Relaxed structures from a DFT study of the reaction Si-O + H2O → Si-OH + H-O of one molecule with one Si-O bond in organosilicate glass (SiCOH) with CH2 as a quarter of its bridges (modelled as Si32C16O48H32)

They can include metastable forms, forms that only their symmetry keeps from distorting, and reference structures, such as a clean host or a free molecule. Many lattices were held, and may come from another functional. Learned potentials proposed many of the starting structures, and made any amorphous part.

A cell of the film after the gas was taken out (16 C, 32 H, 48 O and 32 Si atoms), relaxed in r2SCAN+rVV10:
128
Lattice="12.08 0.0068 0.0927 0.0092 11.5785 -0.2185 0.0942 -0.2168 11.8765" pbc="T T T"
O 8.743 7.16 0.011
O 8.463 0.648 0.162
H 10.202 3.96 0.321
O 2.322 2.064 0.362
C 6.565 5.462 0.437
H 1.234 9.553 0.371
Si 8.423 5.658 0.631
H 3.796 6.712 0.732
O 11.139 8.024 0.694
Si 3.196 0.85 0.995
Si 1.452 3.298 0.962
O 4.665 1.371 1.367
C 1.399 9.334 1.423
H 2.427 8.965 1.525
Si 11.336 1.477 1.648
Si 8.201 1.047 1.724
O 7.085 2.248 1.7
C 3.942 6.483 1.799
O 1.011 6.553 1.807
Si 0.198 7.983 1.785
O 0.251 2.722 1.879
O 2.355 4.236 1.879
H 6.788 10.692 1.873
Si 5.478 5.416 1.957
O 11.929 0.081 2.226
O 2.488 0.297 2.346
Si 5.591 2.31 2.348
O 5.112 3.854 2.287
H 4.167 7.437 2.294
Si 2.339 5.771 2.375
C 9.038 5.804 2.402
H 9.605 6.743 2.4
Si 1.217 10.893 2.369
C 9.729 1.791 2.452
H 9.557 2.873 2.478
C 7.535 11.204 2.502
H 9.771 5.024 2.645
H 8.33 10.469 2.691
O 6.301 6.03 3.241
H 10.62 8.932 3.444
H 9.83 1.474 3.499
C 11.51 8.294 3.551
Si 7.826 5.875 3.802
O 2.208 5.635 3.992
H 11.188 7.353 4.015
O 1.099 10.58 3.963
C 5.605 1.617 4.062
H 4.747 10.22 4.12
Si 6.683 0.098 4.326
H 4.58 1.398 4.39
O 2.036 8.198 4.55
O 7.972 4.433 4.59
H 7.868 8.207 4.65
Si 0.668 9.127 4.579
H 6.167 9.299 4.566
H 5.971 2.414 4.724
C 5.653 10.252 4.749
C 8.116 7.223 5.064
Si 2.14 6.698 5.183
H 9.204 7.251 5.253
O 7.899 0.396 5.423
O 0.812 6.491 6.099
O 3.442 6.524 6.104
H 0.478 1.856 6.215
Si 8.274 4.151 6.153
C 0.097 9.263 6.329
H 0.739 3.594 6.412
O 9.886 4.036 6.399
H 11.164 9.688 6.46
Si 5.01 10.253 6.474
O 7.601 2.741 6.587
Si 8.282 1.27 6.723
O 3.991 9.009 6.739
Si 7.405 6.926 6.768
O 9.888 1.481 6.902
C 0.354 2.696 6.912
O 5.811 7.152 6.913
H 0.766 9.954 6.862
O 4.189 0.064 6.951
O 7.63 5.328 7.035
Si 4.265 7.459 7.127
Si 0.187 7.596 7.136
Si 10.628 2.896 7.315
O 10.817 7.021 7.608
H 8.482 8.929 7.653
O 6.146 10.158 7.662
O 7.781 0.586 8.08
C 8.226 7.95 8.073
O 2.822 1.848 8.239
Si 3.789 0.578 8.45
O 1.166 7.709 8.419
Si 1.329 2.441 8.459
O 3.752 7.167 8.644
Si 6.722 11.283 8.704
Si 9.692 7.131 8.774
O 10.294 3.248 8.889
H 7.489 8.131 8.864
O 2.954 10.946 8.931
H 10.533 10.399 8.995
O 1.585 3.913 9.098
H 9.887 0.455 9.174
O 9.223 5.651 9.244
H 5.714 1.872 9.284
C 5.337 0.852 9.44
O 0.512 1.453 9.46
Si 2.37 7.45 9.456
C 10.31 11.27 9.626
Si 10.137 4.504 9.931
O 7.557 10.555 9.902
O 10.402 7.92 10.018
O 11.586 5.252 10.092
Si 1.04 4.851 10.287
Si 2.438 10.391 10.35
O 1.979 6.177 10.392
O 2.575 8.774 10.37
Si 11.854 0.399 10.54
H 5.117 0.755 10.508
O 0.881 10.8 10.566
Si 8.928 10.818 10.783
H 8.775 3.203 11.502
O 3.354 11.026 11.54
O 1.006 3.985 11.634
C 9.446 4.07 11.583
Si 9.972 8.044 11.58
H 6.444 4.347 11.721
H 6.354 6.099 11.691
O 9.321 9.529 11.717
O 11.431 1.172 11.902

A cell of the film with the gas or its products, at a minimum along the reaction's path (16 C, 34 H, 49 O and 32 Si atoms), relaxed in r2SCAN+rVV10:
131
Lattice="11.8382 0.1619 0.2626 0.1612 11.999 0.07 0.2624 0.0721 12.0268" pbc="T T T"
O 8.075 4.061 0.443
H 9.83 10.022 0.717
O 4.747 1.399 0.784
H 1.327 0.835 0.869
O 8.328 6.601 0.917
O 2.379 9.734 0.934
H 7.411 11.507 1.028
H 4.049 3.835 1.347
Si 8.524 8.1 1.543
Si 5.886 9.672 1.533
Si 8.017 5.171 1.627
H 7.233 2.474 1.685
C 6.668 11.324 1.815
O 7.04 8.614 1.964
Si 5.569 0.872 2.103
H 1.033 4.82 2.136
O 6.554 5.109 2.316
C 4.02 4.039 2.424
Si 2.954 9.617 2.439
H 10.251 4.788 2.466
H 3.843 5.124 2.523
H 2.449 7.318 2.453
O 4.573 9.464 2.462
C 6.64 2.277 2.586
H 7.254 11.153 2.734
H 0.194 3.412 2.807
H 10.59 8.188 2.844
O 2.284 1.665 2.857
C 0.974 4.156 3.008
C 9.282 4.944 2.965
H 1.065 8.262 2.987
Si 5.766 3.857 3.082
C 9.539 8.001 3.115
C 2.147 8.133 3.127
O 2.534 10.998 3.181
Si 2.58 3.241 3.252
O 4.562 0.518 3.352
H 7.344 1.986 3.371
H 9.09 4.035 3.551
Si 2.966 0.4 3.654
H 9.251 8.834 3.772
Si 9.583 6.408 4.091
Si 0.579 5.112 4.527
O 11.114 6.249 4.681
O 2.964 3.244 4.847
Si 2.393 7.56 4.841
C 5.967 4.112 4.931
O 1.845 6.039 4.918
H 6.923 4.657 5.002
H 6.893 0.793 5.07
H 5.201 4.828 5.269
O 3.96 7.536 5.258
C 2.61 0.529 5.441
O 8.619 6.427 5.418
H 1.53 0.373 5.574
H 8.236 1.814 5.605
O 0.312 4.078 5.759
H 8.974 10.75 5.83
C 7.267 1.394 5.911
O 1.589 8.516 5.864
H 3.27 11.713 6.037
Si 3.092 2.177 6.075
O 6.412 7.582 6.09
Si 6.09 2.791 6.244
Si 4.902 7.956 6.491
O 4.617 2.184 6.609
Si 7.819 7.047 6.692
H 10.722 6.536 6.818
O 4.737 9.533 6.803
C 9.108 11.033 6.886
H 9.988 11.697 6.9
O 2.095 2.733 7.234
Si 0.991 3.91 7.22
Si 0.829 8.878 7.235
O 11.083 9.022 7.19
Si 7.545 0.174 7.28
O 8.557 8.32 7.342
O 6.675 3.47 7.609
H 10.365 5.287 7.636
O 1.26 10.393 7.646
O 6.276 11.442 7.605
O 1.701 5.282 7.706
O 10.53 6.237 7.72
Si 9.62 9.473 7.74
O 7.5 5.945 7.836
O 4.462 7.179 7.833
Si 5.027 10.545 8.04
O 3.673 11.391 8.302
O 1.219 7.798 8.386
O 11.622 3.708 8.505
Si 6.802 4.705 8.618
O 7.975 0.886 8.69
Si 2.141 11.11 8.818
Si 1.523 6.302 8.964
O 1.386 0.572 9.167
O 5.317 5.1 9.156
Si 4.503 6.489 9.29
H 3.792 2.206 9.4
O 9.774 9.639 9.36
O 5.364 9.762 9.403
O 2.964 6.302 9.753
O 7.683 4.267 9.893
Si 11.607 4.038 10.11
H 2.74 9.123 10.138
Si 7.609 0.705 10.251
H 11.155 6.4 10.254
C 2.096 9.998 10.271
C 12.075 5.817 10.396
O 5.281 7.385 10.392
O 7.576 8.749 10.37
H 1.069 9.627 10.385
O 6.012 0.71 10.464
Si 1.72 1.511 10.495
C 3.492 2.099 10.452
O 0.789 2.845 10.554
O 10.129 3.733 10.644
Si 5.974 8.832 10.564
Si 8.835 9.732 10.688
H 3.542 3.103 10.893
O 8.355 11.287 10.866
Si 8.585 3.526 11.002
O 8.257 1.936 11.08
H 0.57 5.795 11.169
Si 4.646 0.954 11.308
O 4.093 11.508 11.558
Si 2.587 10.908 11.774
H 0.285 0.158 11.945
C 1.356 0.403 11.949
H 10.535 8.577 11.985
O 5.702 9.407 12.036
C 9.669 9.201 12.261

A cell of the film with the gas or its products, at a minimum along the reaction's path (16 C, 34 H, 49 O and 32 Si atoms), relaxed in r2SCAN+rVV10:
131
Lattice="11.8382 0.1619 0.2626 0.1612 11.999 0.07 0.2624 0.0721 12.0268" pbc="T T T"
O 8.227 3.917 0.472
O 8.349 6.536 0.744
H 1.171 0.736 0.871
O 4.864 1.46 0.859
O 2.46 9.706 1.024
H 7.559 11.547 1.086
Si 8.679 8.063 1.25
H 4.202 3.88 1.354
Si 8.145 5.133 1.545
Si 6.049 9.682 1.52
H 7.443 2.466 1.843
O 7.283 8.663 1.848
C 6.789 11.347 1.842
H 1.18 4.858 2.07
H 10.947 7.974 2.078
Si 5.7 0.899 2.155
H 10.439 4.784 2.179
O 6.727 5.08 2.32
C 4.16 4.07 2.434
H 3.989 5.155 2.545
O 4.748 9.444 2.472
Si 3.125 9.623 2.504
H 2.57 7.343 2.594
C 9.972 8.003 2.588
C 6.776 2.28 2.69
H 0.316 3.462 2.732
C 9.528 4.995 2.756
H 7.353 11.158 2.773
O 2.425 1.693 2.856
C 1.099 4.199 2.944
Si 5.897 3.878 3.119
Si 2.696 3.28 3.231
H 1.246 8.328 3.181
H 9.953 8.929 3.178
O 2.723 11.024 3.222
C 2.332 8.173 3.279
O 4.707 0.558 3.42
H 9.382 4.143 3.435
H 7.413 1.971 3.524
Si 3.106 0.447 3.688
Si 9.856 6.551 3.708
Si 0.665 5.169 4.452
O 11.253 6.361 4.542
O 3.014 3.317 4.839
O 8.63 6.84 4.751
O 1.959 6.013 4.928
C 6.006 4.236 4.958
H 6.969 4.77 5.042
Si 2.575 7.511 4.967
H 6.848 1.102 5.226
H 5.249 5.001 5.185
O 4.144 7.387 5.384
C 2.71 0.608 5.467
H 1.635 0.414 5.587
O 0.257 4.143 5.655
H 9.241 11.363 5.742
H 8.201 2.078 5.796
C 7.232 1.652 6.098
Si 3.1 2.285 6.097
O 1.784 8.396 6.069
H 3.388 11.83 6.102
Si 8.178 7.254 6.238
Si 6.045 3.043 6.391
O 6.577 7.116 6.364
O 4.581 2.394 6.733
Si 5.095 7.698 6.653
O 8.553 8.755 6.677
C 9.261 11.408 6.841
H 9.493 5.509 6.914
O 5.119 9.296 6.89
O 11.123 9.165 6.981
Si 0.866 3.944 7.141
H 10.091 12.08 7.106
O 2.01 2.811 7.187
Si 7.575 0.336 7.342
O 9.002 6.261 7.266
Si 0.802 8.856 7.26
Si 9.646 9.707 7.417
O 6.389 11.425 7.602
O 6.527 3.871 7.715
O 1.482 5.34 7.694
O 1.275 10.333 7.734
O 4.466 6.98 7.954
Si 5.188 10.448 8.029
O 3.759 11.207 8.148
O 11.467 3.678 8.353
O 0.863 7.769 8.476
H 8.071 6.066 8.625
O 7.945 0.958 8.809
Si 2.277 11.015 8.824
Si 1.282 6.279 9.008
O 9.567 9.587 9.037
O 1.569 0.498 9.155
Si 6.489 4.57 9.165
O 7.297 5.959 9.212
Si 4.3 6.429 9.466
O 5.417 9.8 9.476
H 3.711 2.434 9.64
O 4.956 4.95 9.591
O 2.711 6.361 9.797
Si 11.377 3.872 9.973
H 10.879 6.218 10.223
H 2.935 9.075 10.216
Si 7.535 0.591 10.328
O 7.126 3.567 10.264
O 9.835 3.553 10.333
O 7.509 8.525 10.271
C 2.265 9.935 10.31
O 0.552 2.654 10.417
C 11.817 5.657 10.359
H 1.247 9.528 10.393
Si 8.735 9.582 10.429
O 5.94 0.749 10.5
Si 1.654 1.441 10.511
O 5.021 7.434 10.514
Si 5.94 8.763 10.587
C 3.383 2.152 10.651
O 8.146 11.072 10.727
Si 8.461 3.207 11.099
H 3.35 3.089 11.222
O 8.341 1.595 11.335
Si 4.628 1.012 11.424
H 12.092 5.768 11.416
H 10.539 8.392 11.529
O 4.105 11.562 11.736
Si 2.633 10.866 11.845
C 1.281 0.293 11.94
C 9.743 9.071 11.871
O 5.81 9.415 12.045
H 12.232 12.133 12.219
H 10.255 9.946 12.294

A cell of the film after the reaction (16 C, 34 H, 49 O and 32 Si atoms), relaxed in r2SCAN+rVV10:
131
Lattice="11.8382 0.1619 0.2626 0.1612 11.999 0.07 0.2624 0.0721 12.0268" pbc="T T T"
O 8.27 3.877 0.459
O 8.357 6.499 0.696
H 1.194 0.741 0.895
O 4.891 1.423 0.857
O 2.489 9.722 1.035
H 7.596 11.517 1.116
Si 8.695 8.025 1.217
H 4.233 3.834 1.34
Si 8.169 5.102 1.526
Si 6.068 9.668 1.534
H 7.468 2.453 1.837
O 7.297 8.629 1.81
C 6.818 11.324 1.866
H 10.975 7.886 1.98
H 1.217 4.869 2.065
Si 5.729 0.882 2.161
H 10.451 4.75 2.198
O 6.737 5.059 2.272
C 4.186 4.05 2.414
H 4.019 5.139 2.498
C 10.018 7.958 2.517
O 4.766 9.423 2.481
Si 3.142 9.624 2.519
H 2.563 7.35 2.593
C 6.803 2.268 2.684
H 0.348 3.463 2.701
C 9.53 4.977 2.753
H 7.371 11.134 2.804
O 2.45 1.69 2.869
C 1.124 4.202 2.933
Si 5.922 3.869 3.106
H 10.041 8.901 3.082
Si 2.72 3.283 3.229
H 1.237 8.349 3.152
C 2.318 8.182 3.273
O 2.757 11.022 3.251
O 4.738 0.553 3.427
H 9.363 4.141 3.446
H 7.444 1.966 3.517
Si 3.138 0.452 3.706
Si 9.858 6.546 3.688
Si 0.658 5.157 4.444
O 11.249 6.347 4.524
O 8.605 6.937 4.651
O 3.064 3.335 4.83
C 6.053 4.263 4.937
O 1.94 6.02 4.927
H 7.023 4.785 5.003
Si 2.54 7.52 4.964
H 5.305 5.041 5.15
H 6.922 1.199 5.223
O 4.109 7.412 5.376
C 2.766 0.633 5.487
H 1.694 0.438 5.629
O 0.297 4.094 5.625
H 9.163 11.303 5.697
H 8.268 2.14 5.867
C 7.286 1.715 6.125
Si 3.155 2.32 6.1
O 1.756 8.411 6.067
H 3.454 11.862 6.122
Si 8.164 7.195 6.182
O 6.545 7.123 6.299
Si 6.095 3.105 6.396
Si 5.086 7.712 6.622
O 4.635 2.448 6.74
O 8.536 8.7 6.657
C 9.215 11.372 6.793
O 5.109 9.306 6.892
O 8.955 6.074 7.03
O 11.102 9.172 6.989
H 10.064 12.037 7.017
Si 0.877 3.931 7.121
O 2.069 2.843 7.191
Si 7.57 0.342 7.318
Si 0.78 8.865 7.263
Si 9.602 9.673 7.38
O 6.347 11.478 7.548
O 6.549 3.964 7.72
O 1.451 5.351 7.666
O 1.254 10.341 7.747
H 8.589 5.924 7.926
O 4.477 6.988 7.939
Si 5.18 10.476 8.008
O 3.741 11.2 8.164
O 11.516 3.611 8.351
O 0.853 7.778 8.482
O 7.962 0.903 8.805
Si 2.258 11.017 8.837
Si 1.256 6.275 8.985
O 9.493 9.556 9.005
O 1.568 0.504 9.178
Si 6.529 4.6 9.188
O 7.488 5.921 9.165
Si 4.277 6.455 9.446
O 5.477 9.856 9.462
O 5.015 5.019 9.623
H 3.707 2.476 9.674
O 2.696 6.345 9.77
H 7.49 6.67 9.789
Si 11.387 3.844 9.954
H 10.85 6.188 10.164
H 2.91 9.07 10.225
Si 7.519 0.553 10.315
O 9.846 3.498 10.304
O 7.145 3.579 10.273
C 11.792 5.642 10.33
O 7.472 8.44 10.288
C 2.245 9.934 10.323
H 1.227 9.529 10.411
Si 8.703 9.543 10.41
O 5.931 0.76 10.471
Si 1.659 1.448 10.534
O 0.558 2.66 10.451
O 4.985 7.484 10.491
Si 5.903 8.809 10.592
C 3.385 2.168 10.679
O 8.075 11.014 10.724
Si 8.484 3.167 11.088
O 8.333 1.555 11.318
H 3.341 3.089 11.275
Si 4.632 1.011 11.419
H 12.041 5.768 11.392
H 10.531 8.363 11.471
O 4.105 11.559 11.694
C 9.735 9.036 11.826
Si 2.634 10.87 11.851
C 1.292 0.3 11.964
O 5.811 9.445 12.05
H 10.246 9.915 12.242
H 12.24 12.146 12.253

A cell of the film with the gas or its products, at a minimum along the reaction's path (16 C, 34 H, 49 O and 32 Si atoms), relaxed in r2SCAN+rVV10:
131
Lattice="11.7516 0.0653 0.281 0.067 12.158 -0.0849 0.2799 -0.0834 11.991" pbc="T T T"
H 5.112 3.272 0.1
O 7.226 5.965 0.136
H 4.787 7.951 0.146
C 4.563 11.576 0.144
H 5.177 0.276 0.301
Si 2.788 6.542 0.531
O 1.996 0.577 0.599
C 4.557 7.036 0.707
Si 8.138 7.178 0.732
C 5.228 4.026 0.892
O 7.26 10.379 0.907
Si 1.701 2.107 1.032
O 1.707 7.614 1.135
O 0.161 10.82 1.127
O 2.664 5.177 1.438
H 6.088 3.712 1.498
O 9.426 6.591 1.526
Si 10.305 11.076 1.566
H 9.37 1.22 1.818
O 0.285 2.148 1.778
H 4.733 7.238 1.768
O 7.167 7.927 1.823
Si 4.23 10.956 1.859
O 2.901 2.64 1.985
Si 3.712 4.052 1.967
O 2.698 10.466 1.984
Si 6.741 9.458 2.138
O 5.152 9.66 2.258
Si 1.154 10.672 2.429
C 9.829 0.512 2.521
O 9.779 9.793 2.454
Si 1.142 7.73 2.659
Si 10.03 6.455 3.039
O 4.57 12.103 2.959
O 11.609 6.825 3.077
O 0.72 9.235 3.079
H 9.078 0.303 3.295
Si 11.333 1.337 3.274
O 4.165 4.368 3.503
O 9.851 4.896 3.491
C 0.838 12.112 3.537
O 2.367 7.318 3.637
O 7.447 9.827 3.555
Si 9.008 9.375 3.823
H 1.715 0.447 3.889
C 9.115 7.569 4.2
H 8.086 7.191 4.278
H 0.436 11.742 4.492
Si 4.629 0.422 4.58
O 4.194 1.989 4.63
H 0.424 2.748 4.569
C 11.121 2.526 4.69
H 4.986 6.698 4.686
Si 4.711 3.5 4.757
O 6.339 3.517 4.795
H 7.072 0.694 4.86
Si 10.148 4.081 4.872
O 9.544 10.261 5.075
Si 2.627 7.016 5.203
H 9.59 7.427 5.181
H 6.572 11.264 5.278
C 6.269 0.177 5.401
O 3.583 11.802 5.42
O 1.811 5.643 5.514
H 10.861 1.928 5.576
O 8.769 3.721 5.644
C 4.419 6.912 5.604
O 10.948 5.149 5.828
H 4.75 7.896 5.96
Si 7.238 3.746 6.167
O 4.246 4.165 6.163
O 1.997 8.176 6.17
Si 0.547 5.213 6.432
H 7.191 6.215 6.411
O 11.193 8.821 6.58
Si 10.141 10.055 6.567
Si 4.857 5.561 6.796
O 2.072 1.365 6.912
C 6.714 5.371 6.928
O 10.953 11.427 6.918
Si 3.195 0.199 7.003
O 0.914 3.747 6.99
Si 6.183 0.768 7.177
Si 0.711 8.205 7.162
H 7.957 9.25 7.388
C 6.97 2.426 7.46
O 4.589 0.796 7.59
Si 1.014 2.317 7.673
C 0.337 6.492 7.753
C 8.829 9.743 7.837
O 2.698 11.146 7.819
H 7.965 2.221 7.886
O 11.293 1.692 7.95
H 7.051 5.402 7.973
O 6.964 11.864 8.123
O 4.127 5.783 8.247
H 6.395 2.883 8.28
Si 10.903 0.178 8.353
O 1.025 9.202 8.411
H 1.06 6.256 8.545
H 11.09 6.505 8.484
H 9.252 9.013 8.542
Si 8.261 11.208 8.823
H 5.443 8.576 8.912
Si 1.608 10.641 8.919
O 9.419 0.144 8.989
O 0.351 11.686 8.992
O 1.45 2.514 9.204
H 5.869 7.312 9.688
O 5.989 8.277 9.652
O 3.764 3.631 9.796
Si 4.016 5.239 9.777
Si 2.672 2.524 10.239
O 3.381 1.068 10.326
H 2.549 7.128 10.258
O 5.495 5.485 10.45
O 7.918 10.796 10.354
H 8.32 7.972 10.483
H 3.198 9.722 10.456
H 1.737 5.608 10.643
C 2.426 10.501 10.554
C 2.696 6.14 10.721
H 9.962 8.134 11.126
H 1.701 10.131 11.292
Si 3.262 11.982 11.316
C 8.9 8.268 11.368
H 5.37 10.734 11.545
O 2.013 2.921 11.668
Si 8.574 10.078 11.652
Si 5.902 5.573 12.06
O 9.945 10.858 12.066

A cell of the film with the gas or its products, at a minimum along the reaction's path (16 C, 34 H, 49 O and 32 Si atoms), relaxed in r2SCAN+rVV10:
131
Lattice="11.7516 0.0653 0.281 0.067 12.158 -0.0849 0.2799 -0.0834 11.991" pbc="T T T"
H 4.818 7.92 0.147
H 5.159 3.233 0.154
O 7.252 5.925 0.17
C 4.569 11.578 0.162
H 5.17 0.287 0.328
Si 2.815 6.523 0.546
O 1.999 0.567 0.615
C 4.588 7.008 0.714
Si 8.154 7.144 0.758
C 5.258 3.998 0.937
O 7.271 10.349 0.903
Si 1.711 2.099 1.051
O 0.173 10.8 1.124
O 1.738 7.594 1.163
O 2.69 5.159 1.454
O 9.452 6.578 1.548
H 6.11 3.699 1.563
Si 10.318 11.06 1.56
H 9.391 1.21 1.801
O 0.293 2.141 1.792
H 4.773 7.22 1.772
O 7.186 7.909 1.84
Si 4.239 10.941 1.872
O 2.911 2.622 2.008
Si 3.731 4.032 1.992
O 2.707 10.449 1.992
Si 6.756 9.44 2.146
O 5.167 9.647 2.26
O 9.79 9.777 2.445
Si 1.161 10.654 2.431
C 9.838 0.499 2.509
Si 1.164 7.712 2.683
O 4.575 12.082 2.98
Si 10.051 6.44 3.063
O 11.633 6.802 3.102
O 0.726 9.219 3.083
H 9.076 0.292 3.272
Si 11.338 1.322 3.279
O 4.17 4.348 3.531
O 9.859 4.883 3.517
C 0.842 12.094 3.538
O 7.466 9.823 3.556
O 2.38 7.32 3.677
Si 9.027 9.367 3.822
H 1.719 0.432 3.887
C 9.136 7.565 4.215
H 8.108 7.187 4.296
H 0.443 11.725 4.494
Si 4.627 0.401 4.601
H 0.433 2.723 4.579
O 4.204 1.969 4.657
C 11.128 2.505 4.702
H 4.996 6.687 4.705
Si 4.723 3.482 4.782
O 6.352 3.49 4.811
H 7.076 0.623 4.886
Si 10.157 4.061 4.894
O 9.576 10.263 5.062
Si 2.649 7.014 5.243
H 9.609 7.432 5.197
H 6.534 11.213 5.327
C 6.259 0.133 5.431
O 3.565 11.792 5.434
O 1.817 5.647 5.55
H 10.868 1.904 5.586
C 4.439 6.898 5.629
O 8.781 3.689 5.665
O 10.956 5.129 5.851
H 4.789 7.865 6.014
Si 7.247 3.724 6.184
O 4.264 4.144 6.187
O 2.02 8.174 6.218
H 7.207 6.192 6.429
Si 0.551 5.21 6.458
O 11.208 8.824 6.588
Si 10.151 10.053 6.561
Si 4.874 5.549 6.819
O 2.061 1.363 6.935
C 6.731 5.347 6.945
O 10.951 11.427 6.932
Si 3.176 0.195 7.013
O 0.917 3.747 7.027
Si 6.174 0.749 7.195
Si 0.714 8.2 7.185
H 7.937 9.273 7.343
C 6.972 2.398 7.477
O 4.579 0.759 7.614
Si 1.005 2.316 7.704
C 0.328 6.491 7.775
H 4.242 9.648 7.787
C 8.818 9.735 7.81
O 2.671 11.132 7.82
H 7.966 2.186 7.9
O 11.281 1.692 7.97
H 7.059 5.383 7.992
O 5.14 9.408 8.063
H 5.568 10.261 8.243
O 6.936 11.836 8.164
H 6.404 2.861 8.299
O 4.137 5.753 8.261
Si 10.895 0.177 8.366
O 1.006 9.2 8.439
H 11.076 6.507 8.497
H 9.224 8.983 8.501
H 1.045 6.257 8.573
Si 8.266 11.184 8.824
Si 1.588 10.638 8.944
O 9.405 0.133 8.997
O 0.336 11.686 9.014
O 1.436 2.488 9.237
O 3.755 3.619 9.796
Si 4.052 5.226 9.792
O 3.384 1.06 10.34
Si 2.674 2.519 10.255
H 2.599 7.123 10.273
O 7.92 10.728 10.344
H 3.223 9.737 10.415
O 5.522 5.406 10.48
H 8.324 7.912 10.499
H 1.769 5.609 10.645
C 2.438 10.497 10.56
C 2.73 6.133 10.736
H 9.964 8.086 11.127
H 1.74 10.093 11.306
Si 3.265 11.978 11.331
C 8.904 8.227 11.378
H 5.39 10.75 11.559
O 2.026 2.914 11.689
Si 8.591 10.04 11.656
Si 5.926 5.531 12.072
O 9.957 10.83 12.058

A cell of the film with the gas or its products, at a minimum along the reaction's path (16 C, 34 H, 49 O and 32 Si atoms), relaxed in r2SCAN+rVV10:
131
Lattice="11.7516 0.0653 0.281 0.067 12.158 -0.0849 0.2799 -0.0834 11.991" pbc="T T T"
H 4.507 8.071 0.137
O 9.646 11.072 0.167
C 4.602 11.604 0.248
H 5.212 0.306 0.416
O 2.085 0.604 0.696
C 4.391 7.15 0.724
C 5.106 4.141 0.764
Si 2.639 6.567 0.76
Si 8.033 7.201 0.776
O 7.251 10.407 0.953
Si 1.769 2.128 1.122
O 0.172 10.876 1.199
H 6.025 3.794 1.254
O 1.614 7.703 1.318
O 9.22 6.47 1.621
Si 10.319 11.158 1.651
O 0.31 2.136 1.768
O 2.657 5.271 1.772
H 4.669 7.384 1.756
O 7.096 7.968 1.882
Si 3.747 4.097 2.037
O 2.699 10.443 2.048
Si 4.213 11.003 1.962
H 9.362 1.289 2.051
O 2.926 2.688 2.114
Si 6.738 9.515 2.208
O 5.159 9.735 2.381
O 9.781 9.837 2.475
Si 1.164 10.698 2.502
C 9.884 0.565 2.691
Si 1.002 7.793 2.815
O 4.421 0.011 3.15
Si 9.904 6.451 3.112
O 11.461 6.896 3.113
O 0.641 9.318 3.207
Si 11.448 1.372 3.341
H 9.201 0.318 3.515
O 4.434 4.323 3.494
O 9.83 4.907 3.637
O 7.476 9.899 3.603
C 0.868 -0.011 3.678
O 2.168 7.329 3.813
H 1.825 0.472 3.905
Si 9.035 9.437 3.863
H 4.769 6.857 4.2
C 9.06 7.636 4.249
H 0.777 2.946 4.321
H 8.007 7.371 4.375
H 0.548 11.811 4.567
Si 4.598 0.467 4.693
C 11.491 2.648 4.677
O 6.527 3.139 4.67
O 4.169 2.044 4.811
Si 4.928 3.458 4.764
H 7.077 0.57 4.902
Si 10.333 4.029 4.923
H 7.57 5.578 4.899
O 9.608 10.303 5.108
H 9.55 7.483 5.222
Si 2.664 7.002 5.312
C 4.526 7.036 5.257
H 6.451 11.229 5.43
C 6.245 0.161 5.484
H 4.821 8.072 5.476
O 3.563 11.856 5.544
H 11.417 2.114 5.635
O 9.046 3.27 5.582
O 1.904 5.613 5.7
C 7.28 5.401 5.941
Si 7.493 3.55 5.952
O 11.001 5.121 5.951
O 4.724 4.383 6.096
Si 5.517 5.838 6.257
O 2.125 8.141 6.356
Si 0.59 5.242 6.588
H 7.966 5.972 6.574
O 11.317 8.903 6.601
Si 10.218 10.096 6.597
O 10.986 11.483 6.967
Si 3.225 0.267 7.13
O 2.115 1.448 7.067
Si 6.224 0.826 7.239
O 0.939 3.817 7.255
Si 0.773 8.24 7.258
C 7.004 2.527 7.443
H 8.02 9.284 7.385
O 4.638 0.854 7.687
Si 1.01 2.343 7.832
O 5.554 6.523 7.758
C 0.234 6.568 7.826
C 8.884 9.772 7.854
O 2.737 11.211 7.941
O 11.293 1.725 7.999
H 7.902 2.393 8.064
H 6.289 3.101 8.051
H 3.99 6.492 8.126
O 7.029 11.941 8.188
H 10.914 6.64 8.338
Si 10.929 0.21 8.415
O 1.055 9.247 8.504
O 3.204 6.083 8.551
H 5.9 6.093 8.557
H 9.3 9.038 8.56
H 0.782 6.322 8.74
Si 8.306 11.226 8.866
Si 1.634 10.684 9.013
O 9.459 0.152 9.079
O 0.37 11.72 9.059
O 1.355 2.394 9.401
O 3.613 3.701 9.764
Si 3.581 5.33 9.933
Si 2.661 2.526 10.319
O 3.451 1.11 10.414
O 5.145 5.681 10.397
O 7.946 10.744 10.382
H 8.637 7.99 10.534
H 3.202 9.748 10.533
H 1.895 6.848 10.622
C 2.451 10.545 10.647
C 2.306 5.952 11.107
H 1.483 5.246 11.26
H 1.733 10.191 11.398
Si 3.321 12.013 11.392
H 10.098 8.203 11.494
C 9.005 8.312 11.517
Si 8.608 10.126 11.732
H 5.429 10.757 11.68
O 2.115 2.962 11.782
H 5.18 3.345 11.945
Si 5.706 5.729 11.967
O 7.317 6.062 12.007
